Relaxed structures from a DFT study of these cases:
- N on Si's site with added H near the interface of SiO2 on Si(001)
- N on Si's site near the interface of SiO2 on Si(001)

They can include metastable forms and reference structures, such as a clean host or a free molecule. Learned potentials proposed many of the starting structures, and made any amorphous part.

A periodic cell (H7NO86Si165), relaxed in r2SCAN:
259
Lattice="12.1738 0 0 0 12.1738 0 -0.3008 0.1299 29.8115" pbc="T T T"
O 0.975 8.347 0.009
O 5.987 6.101 0.105
Si 9.361 11.274 0.125
O 3.819 1.417 0.225
Si 2.474 8.965 0.404
O 10.427 10.12 0.491
Si 2.271 0.944 0.551
Si 4.498 5.576 0.636
Si 11.734 7.701 0.64
Si 7.12 10.59 0.649
Si 5.3 1.946 0.71
Si 11.911 3.934 0.735
Si 7.474 6.642 0.683
Si 9.563 3.307 0.902
O 9.864 0.327 1.038
Si 2.341 11 1.69
Si 3.531 7.36 1.83
Si 6.122 0.108 1.945
Si 7.217 8.613 1.95
Si 10.918 9.457 1.933
Si 1.119 2.46 1.952
Si 8.419 4.99 2.048
Si 12.108 5.892 1.991
Si 4.835 3.768 2.076
Si 9.658 1.426 2.239
Si 0.527 10.442 3.174
Si 4.186 11.583 3.169
Si 2.924 3.178 3.311
Si 1.773 6.667 3.265
Si 5.337 8.029 3.256
Si 9.052 9.129 3.35
Si 6.649 4.319 3.429
Si 10.254 5.584 3.396
Si 7.798 0.733 3.466
Si 11.584 1.815 3.459
Si 3.552 1.265 4.559
Si 1.136 8.574 4.554
Si 10.879 3.711 4.71
Si 2.369 4.947 4.732
Si 6.002 6.207 4.672
Si 4.77 9.819 4.652
Si 8.448 11.002 4.69
Si -0.042 12.142 4.729
Si 7.199 2.531 4.828
Si 9.662 7.372 4.774
Si 1.788 0.664 6.009
Si 5.309 1.887 6.049
Si 11.532 7.998 6.034
Si 2.939 9.177 5.99
Si 6.616 10.383 6.042
Si 9.072 3.117 6.112
Si 0.523 4.345 6.06
Si 4.199 5.559 6.06
Si 7.82 6.762 6.088
Si 10.266 11.607 6.064
Si 5.986 0.058 7.368
Si 9.686 1.281 7.436
Si 1.139 2.495 7.38
Si 4.732 3.722 7.439
Si -0.069 6.166 7.419
Si 3.567 7.373 7.412
Si 10.879 9.794 7.414
Si 2.376 11.024 7.351
Si 8.448 4.943 7.465
Si 7.245 8.574 7.46
Si 7.818 0.655 8.725
Si 0.533 10.49 8.696
Si 4.176 11.62 8.734
Si 11.514 1.935 8.791
Si 2.884 3.143 8.816
Si 6.594 4.293 8.773
Si 10.299 5.561 8.819
Si 1.741 6.764 8.791
Si 5.404 7.953 8.788
Si 9.105 9.147 8.835
Si 1.15 8.681 10.012
Si -0.073 0.101 10.112
Si 3.55 1.277 10.096
Si 7.224 2.462 10.106
Si 4.809 9.815 10.093
Si 8.434 11.019 10.096
Si 10.93 3.756 10.213
Si 6.003 6.102 10.162
Si 2.254 4.953 10.251
Si 9.76 7.333 10.261
Si 5.393 1.843 11.44
Si 2.966 9.187 11.376
Si 10.231 11.72 11.424
Si 1.748 0.668 11.481
Si 9.046 3.107 11.453
Si 4.154 5.478 11.526
Si 7.856 6.68 11.528
Si 11.646 8.14 11.535
Si 6.618 10.391 11.459
Si 0.479 4.355 11.799
Si 3.27 7.295 12.737
Si 10.766 9.905 12.746
Si 9.672 1.332 12.834
Si 7.083 8.501 12.783
Si 2.3 10.957 12.756
Si 5.992 12.211 12.817
Si 4.838 3.618 12.865
Si 8.549 4.866 12.907
Si 1.21 2.436 12.954
N -0.005 5.474 13.124
Si 0.832 7.047 13.243
Si 10.633 5.381 14.057
Si 5.188 7.871 14.115
Si 8.947 9.15 14.067
Si 0.439 10.384 14.09
Si 4.142 11.479 14.1
Si 7.831 0.711 14.156
Si 11.5 1.861 14.25
Si 3.118 2.871 14.321
Si 6.652 4.193 14.264
H 2.323 5.822 15.016
Si 9.809 7.298 15.256
Si 0.929 8.402 15.29
Si 5.971 6.112 15.444
Si 8.348 11.003 15.413
Si 4.756 9.703 15.502
Si -0.132 12.147 15.501
Si 10.951 3.675 15.65
Si 3.598 0.95 15.654
Si 7.161 2.348 15.747
Si 2.679 4.603 15.806
Si 7.988 6.562 16.523
Si 2.784 9.126 16.629
Si 10.236 11.349 16.74
Si 11.243 8.384 16.766
Si 6.419 10.869 16.751
Si 1.773 12.096 16.844
Si 8.893 3.537 16.874
Si 5.548 0.988 17.001
Si 0.723 4.149 16.97
O 8.297 5.055 17.089
Si 4.498 5.362 17.107
O 10.698 9.851 17.212
O 2.148 10.534 17.178
O 0.537 5.598 17.681
O 7.916 7.653 17.748
H 5.169 4.237 17.82
H 9.963 12.177 17.945
O 3.078 8.179 17.955
O 0.935 3.054 18.159
O 6.883 10.126 18.153
O 1.427 0.496 18.332
O 11.436 7.734 18.25
O 9.221 3.092 18.417
Si 4.198 7.171 18.59
Si 7.066 8.621 18.729
Si 11.778 6.271 18.81
O 5.579 7.993 18.858
O 10.418 5.422 18.963
Si 1.606 1.912 19.078
Si 4.621 1.304 19.204
O 3.208 2.154 19.243
Si 9.706 4.114 19.587
O 4.33 11.978 19.8
O 3.751 6.695 20.103
O 7.864 8.745 20.132
O 5.634 2.094 20.195
O 0.433 6.338 20.174
O 0.81 1.85 20.487
O 10.806 3.347 20.454
O 8.457 4.623 20.454
H 2.132 10.982 20.602
O 6.097 5.689 20.78
O 10.594 0.815 21.145
O 8.015 1.431 21.076
H 2.445 7.923 21.092
O 8.718 11.098 21.073
Si 3.468 11.356 21.054
Si 11.551 2.131 21.184
Si 4.723 6.319 21.368
Si 6.569 1.999 21.511
Si 7.298 4.901 21.522
Si 8.133 9.639 21.461
Si 9.11 0.38 21.638
Si 0.565 6.922 21.666
O 4.207 10.054 21.664
O 1.776 7.983 21.782
O 6.755 3.491 22.108
O 11.363 7.656 22.061
O 3.373 0.319 22.206
O 5.071 7.658 22.19
O 6.731 9.767 22.242
O 4.012 5.203 22.292
O 9.202 8.985 22.461
O 5.882 1.053 22.644
O 0.772 5.64 22.633
Si 5.249 9.22 22.561
O 11.777 2.621 22.708
O 7.782 5.821 22.766
Si 4.354 1.113 23.209
O 3.912 2.661 23.165
O 9.983 4.567 23.186
Si 10.401 8.229 23.207
O 9.024 0.447 23.258
Si 3.883 4.212 23.566
Si 10.996 3.485 23.832
Si 8.969 5.641 23.855
O 9.753 7.03 24.093
Si 1.073 5.274 24.169
O 11.265 9.166 24.215
O 5.017 9.417 24.161
O 2.462 4.48 24.275
O 11.3 0.234 24.46
Si 9.835 0.902 24.573
O 4.256 0.439 24.686
O 10.06 2.497 24.701
O -0.089 4.281 24.727
O 5.048 4.507 24.66
O 1.134 6.638 25.02
O 1.7 12.002 24.956
O 4.811 7.049 25.115
O 8.411 5.108 25.266
Si 5.444 8.502 25.434
O 7.07 8.494 25.605
Si 0.224 12.16 25.606
Si 4.95 5.615 25.839
Si 11.177 9.381 25.828
Si 3.089 12.275 25.758
O 9.061 0.434 25.89
O 9.588 9.432 26.109
O -0.238 10.749 26.297
Si 1.119 7.366 26.461
O 2.263 8.512 26.482
O 0.319 1.318 26.568
O 11.866 8.13 26.614
Si 8.07 9.271 26.625
O 2.916 1.394 26.729
Si 7.759 5.082 26.738
O 6.286 5.745 26.728
O 3.3 11.001 26.724
O 3.68 5.249 26.751
O 7.451 10.757 26.825
O 4.817 8.977 26.855
O 7.468 3.563 27.189
Si 3.321 9.472 27.241
Si 8.275 12.102 27.186
Si 1.565 1.93 27.458
O 1.761 3.551 27.617
O 1.389 6.207 27.583
O 7.27 1.048 27.753
Si 2.487 5.011 27.805
O 8.732 5.892 27.757
O 8.162 8.483 28.031
Si 7.289 2.527 28.407
O 9.32 11.75 28.371
Si 8.742 7.166 28.796
O 3.02 9.375 28.832
O 1.282 1.217 28.888
H -0.164 4.305 29.138
O 5.896 2.624 29.246
H 6.022 10.508 29.222
O 3.177 5.175 29.266
O 10.273 7.444 29.323
O 8.562 2.807 29.357

A periodic cell (H7NO86Si165, charge +2), relaxed in r2SCAN:
259
Lattice="12.1738 0 0 0 12.1738 0 -0.3008 0.1299 29.8115" pbc="T T T"
O 0.965 8.333 0.014
O 5.966 6.08 0.111
Si 9.359 11.272 0.084
O 3.804 1.399 0.221
Si 2.46 8.957 0.406
Si 2.251 0.941 0.535
O 10.41 10.108 0.472
Si 4.475 5.564 0.635
Si 11.721 7.693 0.635
Si 7.113 10.577 0.612
Si 5.288 1.928 0.691
Si 11.899 3.923 0.736
Si 7.457 6.624 0.671
Si 9.552 3.294 0.897
O 9.867 0.319 1.006
Si 2.315 10.995 1.683
Si 3.512 7.347 1.834
Si 6.108 0.082 1.921
Si 7.197 8.602 1.93
Si 10.895 9.453 1.917
Si 1.101 2.445 1.956
Si 8.403 4.972 2.042
Si 12.091 5.881 1.994
Si 4.813 3.743 2.068
Si 9.65 1.399 2.217
Si 4.167 11.566 3.145
Si 5.321 8.011 3.244
Si 0.506 10.427 3.164
Si 2.913 3.143 3.315
Si 1.758 6.645 3.266
Si 9.031 9.099 3.332
Si 7.794 0.686 3.437
Si 6.633 4.284 3.415
Si 10.237 5.557 3.395
Si 11.566 1.788 3.457
Si 1.112 8.557 4.545
Si 3.537 1.224 4.566
Si 4.738 9.805 4.631
Si 10.858 3.682 4.71
Si 2.352 4.916 4.728
Si 5.974 6.174 4.651
Si 8.427 10.963 4.683
Si 12.115 12.117 4.731
Si 7.191 2.478 4.794
Si 9.636 7.347 4.765
Si 1.771 0.612 6.026
Si 5.32 1.832 6.03
Si 11.509 7.971 6.019
Si 2.917 9.157 5.978
Si 6.573 10.366 6.019
Si 9.044 3.072 6.097
Si 0.514 4.298 6.055
Si 4.187 5.515 6.055
Si 7.784 6.733 6.066
Si 10.249 11.561 6.056
Si 9.65 1.232 7.42
Si 1.138 2.453 7.388
Si 4.753 3.659 7.407
Si 8.383 4.899 7.432
Si 12.09 6.131 7.387
Si 3.547 7.348 7.382
Si 7.173 8.547 7.418
Si 10.866 9.756 7.421
Si 2.348 10.969 7.388
Si 5.96 12.19 7.388
Si 7.792 0.633 8.74
Si 10.261 5.503 8.737
Si 11.495 1.842 8.762
Si 2.949 3.045 8.786
Si 6.555 4.279 8.804
Si 1.739 6.711 8.755
Si 5.358 7.929 8.788
Si 9.02 9.148 8.761
Si 0.518 10.396 8.758
Si 4.151 11.571 8.77
Si 7.184 2.443 10.128
Si 10.855 3.683 10.112
Si 2.365 4.888 10.127
Si 9.585 7.274 10.094
Si 1.121 8.549 10.079
Si 4.766 9.762 10.129
Si 8.411 10.991 10.098
Si -0.079 12.215 10.146
Si 3.534 1.205 10.164
Si 5.898 6.095 10.194
Si 11.45 7.943 11.404
Si 10.231 11.622 11.45
Si 5.367 1.842 11.505
Si 9.032 3.058 11.466
Si 0.582 4.224 11.478
Si 7.793 6.651 11.498
Si 2.928 9.143 11.461
Si 6.595 10.392 11.467
Si 1.712 0.602 11.576
Si 4.072 5.513 11.646
Si 11.972 6.055 12.636
Si 10.781 9.748 12.736
Si 9.658 1.267 12.84
Si 7.175 8.522 12.757
Si 4.75 3.63 12.923
Si 8.382 4.811 12.884
Si 2.293 10.871 12.88
Si 6.007 12.208 12.862
Si 1.166 2.456 12.953
Si 3.397 7.423 12.98
Si 10.334 5.422 14.122
Si 8.961 9.169 14.107
Si 7.849 0.707 14.226
Si 11.473 1.83 14.238
Si 5.394 7.967 14.159
Si 0.413 10.108 14.155
Si 4.155 11.543 14.157
Si 6.558 4.205 14.325
Si 2.975 3.088 14.385
Si 2.033 7.514 15.006
N 0.523 8.549 15.118
Si 9.656 7.282 15.334
Si -0.094 12.062 15.439
Si 5.958 6.159 15.522
Si 4.957 9.811 15.538
Si 8.437 11.016 15.506
Si 10.904 3.687 15.624
Si 3.575 1.053 15.689
Si 2.414 5.102 15.699
Si 7.158 2.376 15.799
Si 11.442 8.338 16.292
Si 3.06 9.045 16.613
Si 7.922 6.605 16.694
Si 10.393 11.221 16.776
Si 1.814 11.983 16.769
Si 8.892 3.583 16.91
Si 0.715 4.072 16.933
O 2.115 10.361 16.857
Si 6.521 10.953 16.852
Si 5.55 1.033 17.042
Si 4.323 5.522 17.086
O 10.982 9.682 17.06
O 8.278 5.086 17.181
O 1.095 2.645 17.619
H 4.81 4.251 17.7
O -0.046 7.554 17.771
O 7.88 7.675 17.919
O 3.084 8.313 18.102
H 10.189 11.865 18.098
O 0.601 5.051 18.239
H 0.583 8.167 18.203
O 1.511 0.234 18.327
O 6.911 10.186 18.256
O 9.354 3.23 18.441
Si 4.185 7.252 18.709
Si 1.604 1.756 18.888
Si 11.913 6.204 18.887
Si 7.051 8.69 18.87
O 10.383 5.753 18.977
O 5.555 8.085 18.974
Si 4.612 1.311 19.235
O 3.165 2.086 19.178
Si 9.735 4.339 19.572
O 4.373 11.984 19.846
O 0.468 6.811 20.144
O 0.704 1.942 20.214
O 5.542 2.184 20.23
O 3.722 6.75 20.193
O 7.867 8.808 20.254
O 10.915 3.653 20.407
O 8.465 4.769 20.426
H 2.133 11.055 20.616
O 6.107 5.779 20.773
O 10.502 1.038 20.97
O 7.923 1.448 21.011
Si 11.528 2.295 21.042
O 8.778 11.161 21.101
Si 3.467 11.4 21.095
Si 4.749 6.385 21.42
Si 6.526 2.07 21.514
Si 7.306 4.99 21.517
H 2.488 8.334 21.477
Si 9.095 0.495 21.582
Si 8.123 9.751 21.558
Si 0.558 7.194 21.73
O 4.143 10.07 21.724
O 1.652 8.349 21.948
O 6.785 3.564 22.074
O 11.279 7.768 22.085
O 3.375 0.38 22.223
O 5.109 7.731 22.226
O 4.077 5.246 22.327
O 6.687 9.935 22.265
O 11.791 2.693 22.587
O 0.853 5.836 22.557
O 9.128 9.088 22.615
Si 5.246 9.297 22.614
O 5.868 1.148 22.677
O 7.78 5.892 22.773
O 9.957 4.598 23.142
O 9.076 0.596 23.195
Si 4.341 1.173 23.247
O 3.868 2.712 23.209
Si 10.353 8.3 23.29
Si 3.897 4.264 23.6
Si 11.024 3.541 23.749
Si 8.965 5.668 23.86
Si 1.093 5.404 24.105
O 9.753 7.05 24.13
O 5.019 9.46 24.211
O 2.475 4.615 24.26
O 11.269 9.202 24.271
O 11.317 0.241 24.444
Si 9.877 0.962 24.547
O -0.065 4.382 24.595
O 4.256 0.471 24.707
O 10.162 2.546 24.679
O 5.063 4.524 24.696
O 1.099 6.739 24.995
O 1.709 12.003 24.983
O 4.806 7.073 25.129
O 8.403 5.103 25.255
Si 5.449 8.519 25.467
O 7.075 8.502 25.621
Si 0.227 12.184 25.611
Si 3.095 0.119 25.785
O 9.062 0.484 25.841
Si 4.957 5.643 25.865
Si 11.18 9.422 25.885
O 9.589 9.445 26.147
O -0.251 10.799 26.338
Si 1.12 7.413 26.465
O 2.275 8.548 26.488
O 0.314 1.357 26.55
Si 8.066 9.291 26.642
O 2.911 1.415 26.748
Si 7.761 5.101 26.734
O 6.299 5.786 26.742
O 11.876 8.178 26.67
O 3.693 5.267 26.776
O 7.456 10.785 26.796
O 3.33 11.025 26.754
O 4.83 8.983 26.894
Si 8.287 12.13 27.143
O 7.456 3.589 27.194
Si 3.333 9.493 27.261
Si 1.552 1.956 27.453
O 1.744 3.576 27.608
O 1.389 6.229 27.556
O 7.278 1.066 27.724
O 8.744 5.916 27.737
Si 2.475 5.03 27.8
O 8.144 8.509 28.056
O 9.325 11.761 28.334
Si 7.281 2.534 28.393
Si 8.729 7.175 28.788
O 3.017 9.382 28.85
O 1.254 1.243 28.884
H -0.166 4.29 29.141
O 5.887 2.611 29.237
H 6.007 10.487 29.194
O 3.14 5.182 29.276
O 10.258 7.441 29.329
O 8.552 2.806 29.352

A periodic cell (H7NO86Si165, charge +2), relaxed in r2SCAN:
259
Lattice="12.1738 0 0 0 12.1738 0 -0.3008 0.1299 29.8115" pbc="T T T"
O 0.96 8.334 0.017
O 5.961 6.084 0.112
Si 9.355 11.274 0.088
O 3.799 1.401 0.224
Si 2.456 8.957 0.403
Si 2.246 0.944 0.536
O 10.405 10.108 0.474
Si 4.468 5.568 0.632
Si 11.716 7.694 0.637
Si 7.109 10.58 0.614
Si 5.283 1.932 0.691
Si 11.894 3.926 0.736
Si 7.451 6.626 0.673
Si 9.546 3.296 0.898
O 9.865 0.318 1.013
Si 2.311 10.996 1.682
Si 3.507 7.35 1.835
Si 6.104 0.085 1.922
Si 7.192 8.605 1.932
Si 10.89 9.455 1.92
Si 1.095 2.449 1.957
Si 8.398 4.975 2.044
Si 12.086 5.884 1.997
Si 4.807 3.747 2.067
Si 9.645 1.402 2.22
Si 4.162 11.569 3.145
Si 5.315 8.014 3.246
Si 0.502 10.431 3.164
Si 2.908 3.147 3.315
Si 1.753 6.649 3.267
Si 9.026 9.103 3.334
Si 7.788 0.69 3.438
Si 6.628 4.287 3.415
Si 10.231 5.561 3.397
Si 11.561 1.794 3.458
Si 1.108 8.561 4.547
Si 3.532 1.229 4.566
Si 4.733 9.809 4.632
Si 10.854 3.686 4.712
Si 2.348 4.92 4.728
Si 5.97 6.178 4.653
Si 8.422 10.968 4.685
Si 12.11 12.122 4.73
Si 7.185 2.482 4.795
Si 9.631 7.351 4.767
Si 1.765 0.618 6.025
Si 5.314 1.836 6.032
Si 11.505 7.976 6.022
Si 2.912 9.161 5.979
Si 6.567 10.371 6.021
Si 9.038 3.077 6.097
Si 0.511 4.303 6.056
Si 4.182 5.519 6.057
Si 7.779 6.738 6.068
Si 10.244 11.566 6.056
Si 9.646 1.237 7.42
Si 1.136 2.46 7.389
Si 4.748 3.663 7.41
Si 8.378 4.903 7.433
Si 12.086 6.136 7.389
Si 3.543 7.352 7.383
Si 7.166 8.552 7.419
Si 10.862 9.762 7.422
Si 2.342 10.976 7.386
Si 5.954 12.195 7.39
Si 7.788 0.642 8.741
Si 10.255 5.507 8.737
Si 11.492 1.85 8.76
Si 2.945 3.049 8.792
Si 6.55 4.284 8.806
Si 1.735 6.714 8.757
Si 5.352 7.934 8.791
Si 9.014 9.155 8.76
Si 0.514 10.402 8.759
Si 4.142 11.579 8.769
Si -0.079 0.051 10.143
Si 7.181 2.45 10.132
Si 10.852 3.687 10.114
Si 2.363 4.893 10.133
Si 9.577 7.28 10.09
Si 1.12 8.555 10.078
Si 4.751 9.77 10.126
Si 8.406 10.998 10.097
Si 3.532 1.21 10.172
Si 5.892 6.099 10.197
Si 11.444 7.945 11.393
Si 10.231 11.636 11.443
Si 5.365 1.853 11.512
Si 9.028 3.067 11.472
Si 0.578 4.225 11.483
Si 7.788 6.657 11.498
Si 2.922 9.145 11.468
Si 6.58 10.407 11.456
Si 1.708 0.607 11.583
Si 4.068 5.519 11.654
Si 11.955 6.056 12.627
Si 7.148 8.535 12.736
Si 10.781 9.758 12.718
Si 9.657 1.273 12.843
Si 4.747 3.638 12.935
Si 8.381 4.821 12.891
Si 2.287 10.874 12.887
Si 6.004 12.216 12.867
Si 1.168 2.461 12.963
Si 3.395 7.428 12.992
Si 10.332 5.44 14.132
Si 8.943 9.188 14.055
Si 7.85 0.72 14.235
Si 11.466 1.846 14.246
Si 5.392 7.975 14.165
Si 0.406 10.078 14.153
Si 4.152 11.551 14.161
Si 6.559 4.216 14.333
Si 2.972 3.101 14.402
Si 2.056 7.511 15.034
N 0.528 8.532 15.113
Si 9.63 7.339 15.287
Si -0.068 12.058 15.422
Si 5.962 6.172 15.533
Si 4.946 9.821 15.539
Si 8.409 10.995 15.494
Si 10.919 3.709 15.644
Si 3.58 1.061 15.695
Si 2.415 5.106 15.73
Si 7.165 2.39 15.81
Si 11.5 8.17 16.302
Si 3.062 9.048 16.638
Si 7.938 6.63 16.683
Si 10.365 11.301 16.723
Si 1.828 11.984 16.779
Si 8.904 3.603 16.92
O 2.105 10.361 16.854
Si 6.508 10.951 16.869
Si 0.726 4.08 16.985
Si 5.556 1.042 17.051
Si 4.333 5.527 17.099
O 8.296 5.111 17.16
O 11.026 9.667 17.174
O 1.102 2.617 17.604
O -0.138 7.389 17.612
H 4.829 4.253 17.699
O 7.931 7.713 17.899
O 3.171 8.354 18.122
H 11.373 9.638 18.081
H 10.198 11.852 18.092
O 1.501 0.222 18.335
O 0.618 4.996 18.32
O 6.912 10.188 18.27
O 9.351 3.242 18.448
Si 4.22 7.255 18.722
Si 11.927 6.257 18.799
Si 1.602 1.75 18.892
Si 7.085 8.689 18.878
O 10.403 5.737 18.976
O 5.614 8.045 18.996
Si 4.614 1.308 19.245
O 3.164 2.075 19.178
Si 9.759 4.353 19.579
O 4.377 11.978 19.845
O 0.433 6.855 20.101
O 0.703 1.93 20.217
O 5.542 2.181 20.239
O 3.742 6.755 20.198
O 7.917 8.812 20.252
O 10.904 3.629 20.427
O 8.479 4.775 20.429
H 2.138 11.049 20.618
O 6.118 5.77 20.779
O 10.511 1.018 20.977
O 7.92 1.425 21.01
Si 11.53 2.283 21.052
O 8.805 11.149 21.118
Si 3.474 11.392 21.097
Si 4.762 6.381 21.425
H 2.455 8.323 21.355
Si 6.533 2.066 21.52
Si 7.322 4.987 21.52
Si 9.101 0.491 21.593
Si 8.137 9.743 21.572
Si 0.547 7.197 21.679
O 4.151 10.064 21.721
O 1.683 8.312 21.925
O 6.805 3.557 22.076
O 11.286 7.804 22.074
O 3.381 0.375 22.222
O 5.129 7.722 22.236
O 6.689 9.932 22.249
O 4.085 5.236 22.319
O 0.821 5.842 22.532
O 11.796 2.671 22.601
O 9.12 9.079 22.647
Si 5.252 9.29 22.612
O 5.868 1.153 22.686
O 7.789 5.89 22.78
O 9.951 4.576 23.141
O 9.073 0.61 23.204
Si 4.339 1.173 23.25
O 3.855 2.708 23.215
Si 10.366 8.297 23.294
Si 3.89 4.264 23.596
Si 11.03 3.533 23.753
Si 8.976 5.66 23.86
Si 1.081 5.42 24.077
O 9.783 7.032 24.126
O 2.468 4.636 24.241
O 5.03 9.461 24.21
O 11.272 9.204 24.281
O 11.31 0.229 24.452
Si 9.877 0.964 24.558
O -0.063 4.39 24.587
O 4.253 0.468 24.709
O 10.177 2.544 24.699
O 5.056 4.521 24.694
O 1.09 6.751 24.978
O 1.705 12 24.985
O 4.805 7.072 25.13
O 8.413 5.103 25.259
Si 5.45 8.517 25.467
O 7.076 8.498 25.625
Si 0.224 12.179 25.616
Si 3.092 0.116 25.786
O 9.055 0.487 25.848
Si 4.956 5.64 25.861
Si 11.18 9.42 25.893
O 9.589 9.444 26.157
O -0.25 10.797 26.351
Si 1.117 7.411 26.452
O 2.274 8.544 26.483
O 0.311 1.355 26.552
Si 8.065 9.29 26.646
Si 7.762 5.099 26.733
O 6.299 5.781 26.737
O 11.876 8.175 26.676
O 2.909 1.412 26.751
O 3.695 5.261 26.777
O 7.453 10.784 26.801
O 3.326 11.023 26.756
O 4.828 8.983 26.892
Si 8.281 12.131 27.148
O 7.457 3.586 27.193
Si 3.331 9.49 27.257
Si 1.549 1.955 27.453
O 1.386 6.225 27.541
O 1.743 3.574 27.61
O 7.27 1.064 27.731
O 8.739 5.914 27.744
Si 2.473 5.029 27.794
O 8.139 8.509 28.062
O 9.321 11.765 28.339
Si 7.276 2.534 28.394
Si 8.725 7.175 28.791
O 3.013 9.378 28.847
O 1.25 1.243 28.886
H -0.169 4.296 29.142
O 5.882 2.616 29.238
H 6.003 10.489 29.196
O 3.132 5.188 29.274
O 10.252 7.44 29.334
O 8.545 2.805 29.356
